Relaxed structures from a DFT study of these cases:
- Mo on Co's site in CoSi (P213)
- Mo on Si's site in CoSi (P213)

They can include metastable forms and reference structures, such as a clean host or a free molecule. Learned potentials proposed many of the starting structures, and made any amorphous part.

A periodic cell (Co107MoSi108), relaxed in r2SCAN:
216
Lattice="13.1487 0 0 0 13.1487 0 0 0 13.1487" pbc="T T T"
Mo 0.608 0.608 0.608
Co 5.039 0.631 0.641
Co 9.38 0.629 0.644
Co 0.641 5.039 0.631
Co 5.027 5.023 0.638
Co 9.399 5.026 0.638
Co 0.644 9.38 0.629
Co 5.032 9.393 0.637
Co 9.402 9.396 0.636
Si 1.532 2.939 0.687
Si 5.895 2.88 0.686
Si 10.249 2.883 0.689
Si 1.513 7.257 0.684
Si 5.893 7.256 0.686
Si 10.271 7.256 0.683
Si 1.541 11.549 0.716
Si 5.898 11.635 0.688
Si 10.262 11.634 0.693
Si 2.939 0.687 1.532
Si 7.257 0.684 1.513
Si 11.549 0.716 1.541
Si 2.883 5.075 1.51
Si 7.261 5.069 1.507
Si 11.64 5.073 1.503
Si 2.891 9.436 1.51
Si 7.261 9.445 1.507
Si 11.639 9.435 1.501
Co 3.766 2.848 1.557
Co 8.122 2.831 1.558
Co 12.478 2.853 1.579
Co 3.752 7.21 1.556
Co 8.129 7.211 1.554
Co 12.511 7.211 1.554
Co 3.775 11.569 1.574
Co 8.122 11.585 1.558
Co 12.491 11.551 1.611
Co 1.557 3.766 2.848
Co 5.942 3.75 2.835
Co 10.316 3.751 2.835
Co 1.558 8.122 2.831
Co 5.94 8.121 2.832
Co 10.317 8.123 2.829
Co 5.941 12.508 2.838
Si 0.687 1.532 2.939
Si 5.075 1.51 2.883
Si 9.436 1.51 2.891
Si 0.686 5.895 2.88
Si 5.072 5.889 2.88
Si 9.451 5.89 2.878
Si 0.689 10.249 2.883
Si 5.081 10.261 2.883
Si 9.449 10.264 2.878
Co 1.579 12.478 2.853
Co 10.295 12.503 2.852
Si 3.702 3.702 3.702
Si 8.079 3.701 3.702
Si 12.455 3.711 3.71
Co 7.214 5.937 3.748
Co 11.592 5.941 3.748
Si 3.702 8.079 3.701
Si 8.082 8.078 3.699
Si 12.461 8.079 3.7
Co 7.214 10.313 3.749
Co 11.586 10.316 3.748
Si 3.71 12.455 3.711
Si 8.076 12.459 3.705
Si 12.458 12.477 3.699
Co 2.848 1.557 3.766
Co 7.21 1.556 3.752
Co 11.569 1.574 3.775
Co 2.835 5.942 3.75
Co 2.835 10.316 3.751
Co 0.631 0.641 5.039
Co 5.023 0.638 5.027
Co 9.393 0.637 5.032
Co 0.638 5.027 5.023
Co 5.024 5.024 5.024
Co 9.402 5.025 5.024
Co 0.638 9.399 5.026
Co 5.024 9.402 5.025
Co 9.404 9.402 5.024
Si 1.51 2.883 5.075
Si 5.889 2.88 5.072
Si 10.261 2.883 5.081
Si 1.507 7.261 5.069
Si 5.891 7.259 5.07
Si 10.27 7.261 5.07
Si 1.503 11.64 5.073
Si 5.891 11.64 5.073
Si 10.269 11.642 5.075
Si 2.88 0.686 5.895
Si 7.256 0.686 5.893
Si 11.635 0.688 5.898
Co 3.75 2.835 5.942
Co 8.121 2.832 5.94
Co 12.508 2.838 5.941
Si 2.88 5.072 5.889
Si 7.259 5.07 5.891
Si 11.64 5.073 5.891
Co 3.748 7.214 5.937
Co 8.127 7.213 5.937
Co 12.51 7.213 5.935
Si 7.26 9.449 5.891
Si 2.878 9.451 5.89
Si 11.643 9.451 5.888
Co 3.748 11.592 5.941
Co 8.124 11.593 5.94
Co 12.508 11.597 5.938
Co 5.937 3.748 7.214
Co 10.313 3.749 7.214
Co 1.556 3.752 7.21
Co 1.554 8.129 7.211
Co 5.937 8.127 7.213
Co 10.317 8.128 7.211
Co 1.554 12.511 7.211
Co 5.935 12.51 7.213
Co 10.312 12.508 7.213
Si 0.684 1.513 7.257
Si 5.069 1.507 7.261
Si 9.445 1.507 7.261
Si 0.686 5.893 7.256
Si 5.07 5.891 7.259
Si 9.449 5.891 7.26
Si 0.683 10.271 7.256
Si 5.07 10.27 7.261
Si 9.447 10.269 7.258
Co 2.831 1.558 8.122
Co 7.211 1.554 8.129
Co 11.585 1.558 8.122
Si 3.701 3.702 8.079
Si 8.078 3.699 8.082
Si 12.459 3.705 8.076
Co 2.832 5.94 8.121
Co 7.213 5.937 8.127
Co 11.593 5.94 8.124
Si 3.699 8.082 8.078
Si 8.079 8.079 8.079
Si 12.462 8.08 8.076
Co 2.829 10.317 8.123
Co 7.211 10.317 8.128
Co 11.591 10.313 8.122
Si 3.7 12.461 8.079
Si 8.076 12.462 8.08
Si 12.456 12.463 8.074
Co 0.629 0.644 9.38
Co 5.026 0.638 9.399
Co 9.396 0.636 9.402
Si 1.51 2.891 9.436
Si 10.264 2.878 9.449
Co 0.637 5.032 9.393
Co 5.025 5.024 9.402
Co 9.402 5.024 9.404
Si 1.507 7.261 9.445
Si 5.891 7.26 9.449
Si 10.269 7.258 9.447
Co 0.636 9.402 9.396
Co 5.024 9.404 9.402
Co 9.4 9.4 9.4
Si 1.501 11.639 9.435
Si 10.262 11.637 9.44
Si 5.89 2.878 9.451
Si 5.888 11.643 9.451
Si 2.883 0.689 10.249
Si 7.256 0.683 10.271
Si 11.634 0.693 10.262
Co 3.751 2.835 10.316
Co 8.123 2.829 10.317
Co 12.503 2.852 10.295
Si 2.883 5.081 10.261
Si 7.261 5.07 10.27
Si 11.642 5.075 10.269
Co 3.749 7.214 10.313
Co 8.128 7.211 10.317
Co 12.508 7.213 10.312
Si 2.878 9.449 10.264
Si 7.258 9.447 10.269
Si 11.637 9.44 10.262
Co 3.748 11.586 10.316
Co 8.122 11.591 10.313
Co 12.501 11.579 10.293
Si 0.716 1.541 11.549
Si 5.073 1.503 11.64
Si 9.435 1.501 11.639
Co 5.941 3.748 11.592
Co 10.316 3.748 11.586
Co 1.574 3.775 11.569
Si 0.688 5.898 11.635
Si 5.073 5.891 11.64
Si 9.451 5.888 11.643
Co 1.558 8.122 11.585
Co 5.94 8.124 11.593
Co 10.313 8.122 11.591
Si 0.693 10.262 11.634
Si 5.075 10.269 11.642
Si 9.44 10.262 11.637
Co 1.611 12.491 11.551
Co 5.938 12.508 11.597
Co 10.293 12.501 11.579
Si 12.403 12.403 12.403
Co 2.853 1.579 12.478
Co 7.211 1.554 12.511
Co 11.551 1.611 12.491
Si 3.711 3.71 12.455
Si 8.079 3.7 12.461
Si 12.477 3.699 12.458
Co 2.838 5.941 12.508
Co 7.213 5.935 12.51
Co 11.597 5.938 12.508
Si 3.705 8.076 12.459
Si 8.08 8.076 12.462
Si 12.463 8.074 12.456
Co 2.852 10.295 12.503
Co 7.213 10.312 12.508
Co 11.579 10.293 12.501
Si 3.699 12.458 12.477
Si 8.074 12.456 12.463

A periodic cell (Co108MoSi107), relaxed in r2SCAN:
216
Lattice="13.1487 0 0 0 13.1487 0 0 0 13.1487" pbc="T T T"
Co 0.625 0.625 0.625
Co 5.022 0.637 0.632
Co 9.398 0.639 0.636
Si 1.472 2.859 0.647
Co 0.632 5.022 0.637
Co 5.023 5.011 0.649
Co 9.404 5.022 0.638
Co 0.636 9.398 0.639
Co 5.023 9.405 0.64
Co 9.402 9.405 0.64
Si 5.895 2.867 0.665
Si 10.266 2.875 0.679
Si 1.503 7.256 0.685
Si 5.889 7.261 0.689
Si 10.271 7.261 0.684
Si 1.497 11.629 0.677
Si 5.888 11.642 0.684
Si 10.267 11.64 0.683
Si 2.859 0.647 1.472
Si 7.256 0.685 1.503
Si 11.629 0.677 1.497
Co 3.701 2.793 1.497
Co 12.49 2.821 1.537
Si 2.865 5.055 1.499
Si 7.268 5.074 1.503
Si 11.638 5.067 1.502
Co 12.502 7.217 1.549
Si 2.875 9.449 1.502
Si 7.258 9.453 1.506
Si 11.639 9.451 1.505
Co 3.741 11.587 1.545
Co 12.504 11.591 1.549
Co 8.124 2.829 1.555
Co 3.74 7.213 1.555
Co 8.129 7.216 1.558
Co 8.123 11.597 1.554
Co 1.497 3.701 2.793
Co 5.956 3.727 2.825
Co 10.317 3.743 2.827
Co 1.555 8.124 2.829
Co 5.937 8.13 2.837
Co 10.319 8.129 2.83
Co 1.537 12.49 2.821
Co 5.929 12.514 2.83
Co 10.313 12.508 2.829
Si 0.647 1.472 2.859
Si 5.055 1.499 2.865
Si 9.449 1.502 2.875
Si 0.665 5.895 2.867
Si 5.097 5.91 2.882
Si 9.458 5.892 2.876
Si 0.679 10.266 2.875
Si 5.068 10.277 2.875
Si 9.449 10.274 2.877
Co 2.793 1.497 3.701
Co 11.587 1.545 3.741
Co 7.213 1.555 3.74
Mo 3.743 3.743 3.743
Si 8.103 3.699 3.701
Si 12.453 3.692 3.692
Co 11.598 5.936 3.744
Co 2.825 5.956 3.727
Si 3.701 8.103 3.699
Si 8.089 8.089 3.7
Si 12.462 8.082 3.697
Co 2.827 10.317 3.743
Co 7.21 10.321 3.746
Co 11.592 10.316 3.744
Si 3.692 12.453 3.692
Si 8.077 12.467 3.697
Si 12.455 12.456 3.697
Co 7.231 5.943 3.751
Co 0.637 0.632 5.022
Co 5.011 0.649 5.023
Co 9.405 0.64 5.023
Co 0.649 5.023 5.011
Co 9.416 5.026 5.025
Co 0.638 9.404 5.022
Co 5.025 9.416 5.026
Co 9.408 9.411 5.024
Si 1.499 2.865 5.055
Si 5.91 2.882 5.097
Si 10.277 2.875 5.068
Co 5.126 5.126 5.126
Si 1.503 7.268 5.074
Si 5.924 7.305 5.085
Si 10.281 7.267 5.07
Si 1.502 11.638 5.067
Si 10.271 11.645 5.068
Si 5.888 11.652 5.068
Si 2.867 0.665 5.895
Si 7.261 0.689 5.889
Si 11.642 0.684 5.888
Co 8.13 2.837 5.937
Co 12.514 2.83 5.929
Si 2.882 5.097 5.91
Si 7.305 5.085 5.924
Si 11.652 5.068 5.888
Co 3.751 7.231 5.943
Co 8.148 7.233 5.945
Co 12.514 7.213 5.937
Si 2.876 9.458 5.892
Si 7.267 9.464 5.896
Si 11.644 9.454 5.89
Co 3.744 11.598 5.936
Co 8.127 11.604 5.935
Co 12.509 11.596 5.935
Co 3.727 2.825 5.956
Co 1.555 3.74 7.213
Co 10.321 3.746 7.21
Co 5.943 3.751 7.231
Co 1.558 8.129 7.216
Co 5.945 8.148 7.233
Co 10.326 8.133 7.217
Co 1.549 12.502 7.217
Co 5.937 12.514 7.213
Co 10.319 12.511 7.213
Si 0.685 1.503 7.256
Si 5.074 1.503 7.268
Si 9.453 1.506 7.258
Si 0.689 5.889 7.261
Si 5.085 5.924 7.305
Si 9.464 5.896 7.267
Si 0.684 10.271 7.261
Si 5.07 10.281 7.267
Si 9.453 10.277 7.262
Co 2.829 1.555 8.124
Co 7.216 1.558 8.129
Co 11.597 1.554 8.123
Si 3.699 3.701 8.103
Si 8.089 3.7 8.089
Si 12.467 3.697 8.077
Co 2.837 5.937 8.13
Co 7.233 5.945 8.148
Co 11.604 5.935 8.127
Si 3.7 8.089 8.089
Si 8.089 8.089 8.089
Si 12.466 8.081 8.082
Co 2.83 10.319 8.129
Co 7.217 10.326 8.133
Co 11.597 10.319 8.128
Si 3.697 12.462 8.082
Si 8.082 12.466 8.081
Si 12.461 12.462 8.079
Co 0.639 0.636 9.398
Co 5.022 0.638 9.404
Co 9.405 0.64 9.402
Si 1.502 2.875 9.449
Si 10.274 2.877 9.449
Co 0.64 5.023 9.405
Co 5.026 5.025 9.416
Co 9.411 5.024 9.408
Co 0.64 9.402 9.405
Co 5.024 9.408 9.411
Co 9.408 9.408 9.408
Si 5.892 2.876 9.458
Si 1.506 7.258 9.453
Si 5.896 7.267 9.464
Si 10.277 7.262 9.453
Si 1.505 11.639 9.451
Si 5.89 11.644 9.454
Si 10.272 11.643 9.451
Si 2.875 0.679 10.266
Si 7.261 0.684 10.271
Si 11.64 0.683 10.267
Co 3.743 2.827 10.317
Co 8.129 2.83 10.319
Co 12.508 2.829 10.313
Si 2.875 5.068 10.277
Si 7.267 5.07 10.281
Si 11.645 5.068 10.271
Co 3.746 7.21 10.321
Co 8.133 7.217 10.326
Co 12.511 7.213 10.319
Si 2.877 9.449 10.274
Si 7.262 9.453 10.277
Si 11.643 9.451 10.272
Co 3.744 11.592 10.316
Co 8.128 11.597 10.319
Co 12.509 11.594 10.316
Si 0.677 1.497 11.629
Si 5.067 1.502 11.638
Si 9.451 1.505 11.639
Co 1.545 3.741 11.587
Co 5.936 3.744 11.598
Co 10.316 3.744 11.592
Si 0.684 5.888 11.642
Si 9.454 5.89 11.644
Co 1.554 8.123 11.597
Co 5.935 8.127 11.604
Co 10.319 8.128 11.597
Si 0.683 10.267 11.64
Si 5.068 10.271 11.645
Si 9.451 10.272 11.643
Co 1.549 12.504 11.591
Co 5.935 12.509 11.596
Co 10.316 12.509 11.594
Si 5.068 5.888 11.652
Co 2.821 1.537 12.49
Co 7.217 1.549 12.502
Co 11.591 1.549 12.504
Si 3.692 3.692 12.453
Si 8.082 3.697 12.462
Si 12.456 3.697 12.455
Co 2.83 5.929 12.514
Co 7.213 5.937 12.514
Co 11.596 5.935 12.509
Si 3.697 8.077 12.467
Si 8.081 8.082 12.466
Si 12.462 8.079 12.461
Co 2.829 10.313 12.508
Co 7.213 10.319 12.511
Co 11.594 10.316 12.509
Si 3.697 12.455 12.456
Si 8.079 12.461 12.462
Si 12.456 12.456 12.456
